Relaxed structures from a DFT study of self-trapped holes (a peroxide at charge +2) in amorphous Ga-Zn oxide (Ga:Zn = 1:1)

They can include metastable forms and reference structures, such as a clean host or a free molecule. Learned potentials proposed many of the starting structures, and made any amorphous part.

A periodic cell (Ga36O90Zn36, charge +2), relaxed in r2SCAN:
162
Lattice="12.6926 0 0 0 12.6926 0 0 0 12.6926" pbc="T T T"
O 4.247 9.364 0.025
Zn 10.681 2.768 0.14
O 10.943 7.888 0.091
O 5.595 3.092 0.232
Ga 7.333 6.831 0.339
O 7.617 12.688 0.319
O 1.892 3.53 0.437
O 11.6 4.789 0.374
O 4.277 12.594 0.371
O 8.637 2.978 0.627
Ga 2.484 9.211 0.729
Zn 7.256 10.721 0.703
Ga 1.172 1.884 0.79
O 8.864 5.985 0.964
O 9.249 10.455 1.094
Ga 8.178 1.328 1.409
O 12.135 2.311 1.416
O 2.183 10.957 1.383
Ga 5.087 8.81 1.534
O 11.939 11.778 1.477
O 4.04 5.387 1.569
O 6.094 7.291 1.612
O 0.52 8.866 1.631
Ga 3.316 12.364 1.905
Zn 8.492 4.414 2.036
Ga 10.149 11.715 2.044
Ga 5.746 3.076 2.107
Zn 2.807 4.079 2.11
Zn 12.304 4.236 2.15
O 2.109 1.071 2.165
O 3.366 8.332 2.198
O 6.012 10.263 2.16
Ga 0.553 10.663 2.173
O 9.677 0.77 2.313
O 6.762 1.637 2.532
O 6.642 4.611 2.607
Ga 5.358 5.965 2.677
O 10.458 3.636 2.942
Ga 12.457 7.849 2.959
Zn 11.166 1.765 3.072
O 4.238 3.01 3.162
O 12.383 5.942 3.194
O 1.285 3.844 3.257
O 10.715 7.974 3.509
O 4.157 12.159 3.582
Zn 5.944 0.39 3.78
Zn 1.688 1.967 3.838
O 9.529 4.466 3.792
Ga 2.77 7.925 3.884
O 7.839 8.906 3.9
Ga 6.684 10.305 3.888
O 10.293 11.339 3.897
O 0.647 10.83 3.957
O 7.55 11.936 3.978
Zn 10.578 6.16 4.105
O 5.303 6.922 4.218
O 12.578 1.266 4.312
Ga 1.131 5.392 4.346
Zn 9.7 9.321 4.276
O 2.825 6.116 4.35
O 0.939 7.92 4.357
Zn 12.054 11.99 4.596
Zn 6.977 7.534 4.792
Ga 4.417 2.838 4.984
O 3.051 9.348 4.998
Ga 3.82 11.009 5.062
Ga 8.934 11.849 5.179
O 5.761 1.618 5.314
Zn 1.124 9.62 5.416
O 5.612 10.55 5.41
O 2.742 2.208 5.52
Zn 4.243 6.251 5.718
Zn 9.442 3.894 5.777
O 0.604 4.624 5.897
O 10.679 2.498 5.994
O 4.644 4.347 6.03
O 10.329 5.706 6
O 9.236 10.196 5.963
Ga 12.246 1.62 6.128
O 7.591 6.82 6.396
O 2.734 11.662 6.436
O 11.802 12.506 6.428
O 8.528 0.332 6.565
Ga 6.825 1.519 6.788
Zn 2.44 0.844 6.928
Zn 1.867 3.593 6.852
O 12.599 9.642 6.899
Zn 11.986 5.411 7.034
O 8.088 2.958 7.067
Ga 9.195 6.549 7.18
O 4.631 7.368 7.218
Zn 6.037 10.759 7.311
Zn 9.775 1.596 7.421
O 0.785 2.007 7.428
Ga 9.371 9.726 7.712
Ga 12.22 11.302 7.737
Ga 4.708 4.105 7.847
O 6.274 0.049 7.88
Zn 6.411 7.065 7.885
O 0.414 6.668 8.017
O 9.813 7.994 8.113
O 5.7 2.541 8.164
Ga 0.489 8.448 8.203
O 2.999 3.925 8.38
O 8.838 5.257 8.442
O 4.542 10.226 8.365
O 7.7 10.286 8.38
Ga 2.873 11.154 8.364
Zn 8.196 12.171 8.421
Ga 3.909 8.474 8.491
O 2.195 9.167 8.537
O 10.545 10.947 8.505
O 3.365 0.375 8.608
Ga 7.439 3.977 8.565
O 11.447 4.471 8.708
O 5.977 5.16 8.666
O 10.967 1.314 8.86
O 0.969 11.525 8.877
Ga 5.048 0.977 9.036
Zn 12.347 2.699 9.098
Zn 0.177 5.575 9.589
O 7.125 7.658 9.618
Ga 9.897 4.441 9.868
Zn 9.094 7.477 9.938
O 12.541 8.932 9.88
O 8.571 0.302 10.086
O 4.167 7.604 10.079
O 8.128 3.478 10.183
Ga 2.723 3.654 10.237
Zn 11.021 10.203 10.232
O 0.879 3.72 10.264
Zn 7.264 9.475 10.314
Zn 5.654 6.424 10.351
Ga 10.094 1.291 10.475
Ga 1.224 10.237 10.492
Zn 2.327 0.423 10.63
O 2.855 11.225 10.569
O 5.773 0.862 10.695
O 3.389 2.043 10.747
O 9.408 9.342 10.757
O 10.622 3.048 10.908
O 9.957 6.021 10.862
O 3.542 5.109 11.014
Zn 2.62 6.968 10.955
Ga 7.204 12.588 11.246
O 0.79 6.339 11.261
O 6.5 10.858 11.414
O 12.379 10.905 11.432
Zn 12.601 8.041 11.78
O 1.722 8.814 11.788
Zn 4.455 11.035 11.771
Zn 7.328 3.7 11.919
O 6.471 5.589 11.935
O 0.961 0.746 12.054
O 10.62 0.663 12.114
Zn 0.635 4.574 12.108
Zn 4.646 1.557 12.174
Ga 12.151 12.421 12.382
Zn 4.622 4.825 12.533
Ga 10.409 6.104 12.648
O 7.737 8.529 12.55
Ga 9.508 9.059 12.604

A periodic cell (Ga36O90Zn36, charge +2), relaxed in HSE06:
162
Lattice="12.6926 0 0 0 12.6926 0 0 0 12.6926" pbc="T T T"
O 4.247 9.373 0.033
Zn 10.68 2.768 0.138
O 10.939 7.885 0.085
O 5.595 3.088 0.235
O 7.616 0.006 0.314
Ga 7.333 6.831 0.344
O 11.599 4.796 0.375
O 4.263 12.599 0.375
O 1.873 3.527 0.453
O 8.633 2.979 0.635
Ga 2.489 9.223 0.731
Zn 7.26 10.727 0.702
Ga 1.163 1.881 0.799
O 8.862 5.985 0.958
O 9.251 10.455 1.089
Ga 8.174 1.331 1.408
O 12.13 2.313 1.419
O 2.182 10.954 1.405
Ga 5.084 8.809 1.534
O 11.931 11.765 1.468
O 4.045 5.377 1.572
O 6.087 7.29 1.606
O 0.513 8.866 1.638
Ga 3.31 12.369 1.909
Zn 8.491 4.422 2.038
Ga 10.147 11.715 2.039
Ga 5.748 3.078 2.105
Zn 2.811 4.067 2.11
Zn 12.309 4.242 2.148
O 2.109 1.076 2.169
O 3.364 8.33 2.189
O 6.021 10.249 2.161
Ga 0.545 10.658 2.171
O 9.672 0.766 2.303
O 6.761 1.639 2.527
O 6.643 4.61 2.601
Ga 5.36 5.961 2.67
O 10.459 3.647 2.956
Ga 12.451 7.851 2.961
Zn 11.157 1.771 3.067
O 4.249 3.014 3.166
O 12.392 5.947 3.2
O 1.288 3.851 3.264
O 10.718 7.974 3.52
O 4.16 12.156 3.578
Zn 5.945 0.401 3.786
Zn 1.671 1.97 3.843
O 9.556 4.457 3.779
Ga 2.756 7.935 3.869
O 7.83 8.913 3.919
Ga 6.676 10.305 3.891
O 10.274 11.35 3.893
O 0.615 10.824 3.951
O 7.535 11.933 3.996
Zn 10.596 6.161 4.12
O 5.32 6.893 4.216
O 12.562 1.265 4.318
Ga 1.139 5.397 4.345
O 2.82 6.138 4.348
O 0.936 7.926 4.348
Zn 9.691 9.33 4.263
Zn 12.036 11.992 4.594
Zn 6.984 7.518 4.789
Ga 4.413 2.84 4.985
O 3.047 9.358 4.97
Ga 3.819 11.01 5.057
Ga 8.921 11.847 5.185
O 5.767 1.635 5.315
Zn 1.12 9.621 5.403
O 5.604 10.545 5.407
O 2.747 2.197 5.518
Zn 4.244 6.251 5.712
Zn 9.45 3.892 5.769
O 0.631 4.651 5.906
O 10.687 2.501 6.002
O 4.619 4.341 6.039
O 10.333 5.704 6.007
O 9.249 10.204 5.963
Ga 12.241 1.606 6.134
O 7.606 6.814 6.393
O 2.747 11.657 6.438
O 11.821 12.496 6.433
O 8.528 0.335 6.566
Ga 6.823 1.527 6.789
Zn 1.877 3.584 6.846
Zn 2.441 0.835 6.932
O 12.615 9.633 6.904
Zn 11.997 5.416 7.039
O 8.082 2.961 7.069
Ga 9.201 6.546 7.183
O 4.634 7.37 7.218
Zn 6.027 10.762 7.311
Zn 9.765 1.61 7.417
O 0.783 2.008 7.419
Ga 9.376 9.728 7.706
Ga 12.231 11.287 7.734
O 6.274 0.054 7.87
Ga 4.709 4.096 7.85
Zn 6.415 7.052 7.872
O 0.411 6.676 8.029
O 9.803 7.996 8.106
O 5.695 2.534 8.162
Ga 0.503 8.45 8.209
O 3.006 3.917 8.386
O 8.843 5.258 8.442
O 4.541 10.22 8.37
O 7.708 10.292 8.37
Ga 2.876 11.148 8.366
Zn 8.184 12.175 8.42
Ga 3.914 8.468 8.493
O 2.206 9.161 8.531
O 10.56 10.931 8.499
O 3.373 0.366 8.606
Ga 7.445 3.985 8.563
O 11.444 4.477 8.715
O 5.98 5.15 8.657
O 10.953 1.328 8.86
O 0.976 11.511 8.872
Ga 5.05 0.969 9.027
Zn 12.341 2.708 9.09
Zn 0.18 5.577 9.592
O 7.127 7.662 9.608
Ga 9.896 4.445 9.872
Zn 9.095 7.478 9.934
O 12.557 8.934 9.884
O 8.562 0.313 10.084
O 4.168 7.59 10.073
O 8.124 3.491 10.179
Ga 2.719 3.649 10.236
Zn 11.028 10.193 10.225
O 0.879 3.722 10.262
Zn 5.674 6.436 10.347
Zn 7.282 9.482 10.305
Ga 10.089 1.294 10.471
Ga 1.224 10.239 10.497
Zn 2.324 0.419 10.645
O 2.85 11.223 10.57
O 5.763 0.843 10.686
O 3.374 2.041 10.753
O 9.414 9.338 10.763
O 10.603 3.048 10.909
O 9.948 6.018 10.866
O 3.526 5.096 11.028
Zn 2.627 6.957 10.964
Ga 7.202 12.59 11.245
O 0.791 6.342 11.263
O 6.511 10.86 11.415
O 12.38 10.911 11.424
Zn 12.611 8.041 11.786
O 1.726 8.823 11.798
Zn 4.456 11.041 11.776
Zn 7.332 3.707 11.921
O 6.469 5.595 11.939
O 0.956 0.739 12.071
O 10.627 0.663 12.099
Zn 0.636 4.576 12.105
Zn 4.647 1.557 12.165
Ga 12.148 12.416 12.379
Zn 4.628 4.824 12.533
Ga 10.408 6.105 12.646
O 7.748 8.518 12.55
Ga 9.508 9.056 12.606

A periodic cell (Ga36O90Zn36, charge +1, net moment 1 μB), relaxed in HSE06:
162
Lattice="12.6926 0 0 0 12.6926 0 0 0 12.6926" pbc="T T T"
Zn 10.676 2.725 0.106
O 10.979 7.865 0.122
O 4.301 9.378 0.061
O 5.602 3.059 0.235
O 7.627 12.688 0.304
O 1.948 3.461 0.448
O 11.603 4.762 0.387
Ga 7.37 6.789 0.366
O 4.256 12.624 0.411
O 8.688 2.973 0.692
Ga 2.542 9.213 0.74
Zn 7.288 10.724 0.733
Ga 1.166 1.856 0.821
O 8.887 5.901 0.931
O 9.285 10.454 1.076
Ga 8.161 1.327 1.403
O 12.132 2.306 1.392
O 2.223 10.956 1.409
O 11.951 11.757 1.462
O 4.054 5.361 1.571
O 6.128 7.256 1.621
Ga 5.144 8.786 1.552
O 0.628 8.869 1.571
Ga 3.311 12.387 1.947
Ga 10.163 11.719 2.041
Ga 5.752 3.032 2.107
Zn 2.801 4.069 2.133
Ga 0.579 10.661 2.14
O 2.057 1.053 2.232
Zn 12.157 4.243 2.218
O 3.425 8.312 2.2
O 6.072 10.215 2.203
O 9.68 0.768 2.254
Zn 8.675 4.415 2.258
O 6.743 1.581 2.527
O 6.689 4.544 2.517
Ga 5.406 5.893 2.655
Ga 12.563 7.888 2.897
Zn 11.098 1.842 3.017
O 4.246 3.011 3.172
O 10.359 3.717 3.2
O 1.225 3.919 3.24
O 12.306 6.014 3.167
O 10.892 8.299 3.432
O 4.163 12.139 3.597
O 8.689 6.016 3.694
Zn 5.967 0.358 3.827
Zn 1.574 2.033 3.864
Ga 2.879 7.873 3.883
O 0.585 10.741 3.929
O 10.281 11.449 3.907
Zn 10.522 6.531 4.021
O 7.898 8.904 3.971
Ga 6.71 10.245 3.954
O 7.545 11.896 4.02
O 5.413 6.847 4.193
Ga 1.116 5.503 4.322
O 1.026 7.807 4.313
Zn 9.716 9.454 4.261
O 12.469 1.314 4.354
O 2.884 6.076 4.354
Zn 12.078 12.014 4.541
Zn 7.263 7.221 4.554
Ga 4.39 2.817 4.995
O 3.063 9.329 4.965
Zn 10.461 3.996 5.06
Ga 3.833 10.987 5.064
Ga 8.923 11.9 5.225
O 5.718 1.59 5.338
Zn 1.132 9.545 5.369
O 5.609 10.543 5.436
O 2.702 2.206 5.516
Zn 4.362 6.223 5.695
O 0.561 4.661 5.839
O 10.483 5.79 5.877
O 4.632 4.315 6.046
O 9.306 10.259 5.987
Ga 12.197 1.519 6.237
O 10.753 2.587 6.187
O 7.628 6.786 6.377
O 2.738 11.629 6.425
O 11.931 12.4 6.42
O 8.52 0.355 6.594
Zn 1.816 3.597 6.817
Zn 2.427 0.816 6.925
Ga 6.635 1.509 6.912
O 12.662 9.532 6.894
Zn 12.049 5.483 7.081
Ga 9.229 6.436 7.092
O 4.651 7.323 7.242
Zn 6.035 10.745 7.342
O 0.793 1.994 7.447
O 7.873 2.799 7.39
Zn 9.565 1.859 7.463
Ga 9.384 9.681 7.698
Ga 12.253 11.182 7.722
Zn 6.458 7.063 7.835
Ga 4.643 4.096 7.866
O 6.203 0.003 7.953
O 9.811 7.926 8.031
O 5.353 2.423 8.128
O 0.535 6.628 8.078
Ga 0.553 8.402 8.241
Ga 2.861 11.085 8.34
O 2.91 4.035 8.371
O 8.898 5.236 8.438
O 4.541 10.182 8.375
O 7.736 10.275 8.384
Zn 8.182 12.187 8.38
Ga 3.948 8.424 8.518
O 10.606 10.841 8.509
O 3.262 0.274 8.629
O 2.241 9.121 8.558
Ga 7.465 4.046 8.667
O 11.491 4.511 8.73
O 5.954 5.11 8.686
O 10.904 1.351 8.777
O 0.972 11.411 8.889
Ga 4.905 0.928 9.112
Zn 12.319 2.703 9.091
Zn 0.232 5.538 9.648
O 7.158 7.633 9.593
Ga 9.939 4.445 9.892
Zn 9.136 7.438 9.871
O 12.591 8.866 9.913
O 8.557 0.299 10.07
O 4.198 7.561 10.102
Ga 2.712 3.624 10.21
Zn 11.069 10.133 10.238
O 8.151 3.596 10.291
O 0.875 3.661 10.313
Zn 5.713 6.416 10.344
Zn 7.328 9.451 10.317
Ga 10.11 1.251 10.418
Ga 1.266 10.187 10.521
Zn 2.31 0.382 10.637
O 2.862 11.195 10.632
O 5.722 0.738 10.719
O 3.426 2.001 10.653
O 9.448 9.284 10.765
O 10.642 3.007 10.874
O 10.027 6.03 10.855
O 3.528 5.048 11.032
Zn 2.662 6.914 10.995
Ga 7.215 12.551 11.235
O 0.825 6.292 11.327
O 6.551 10.815 11.442
O 12.415 10.851 11.452
Zn 12.662 8.006 11.828
O 1.792 8.773 11.8
Zn 4.483 11.056 11.811
O 10.657 0.618 12.041
Zn 7.391 3.756 12.047
O 6.464 5.593 11.958
O 0.981 0.714 12.082
Zn 4.647 1.554 12.161
Zn 0.665 4.52 12.166
Ga 12.172 12.384 12.363
Zn 4.635 4.79 12.535
Ga 10.434 6.088 12.647
O 7.79 8.476 12.576
Ga 9.539 9.029 12.617
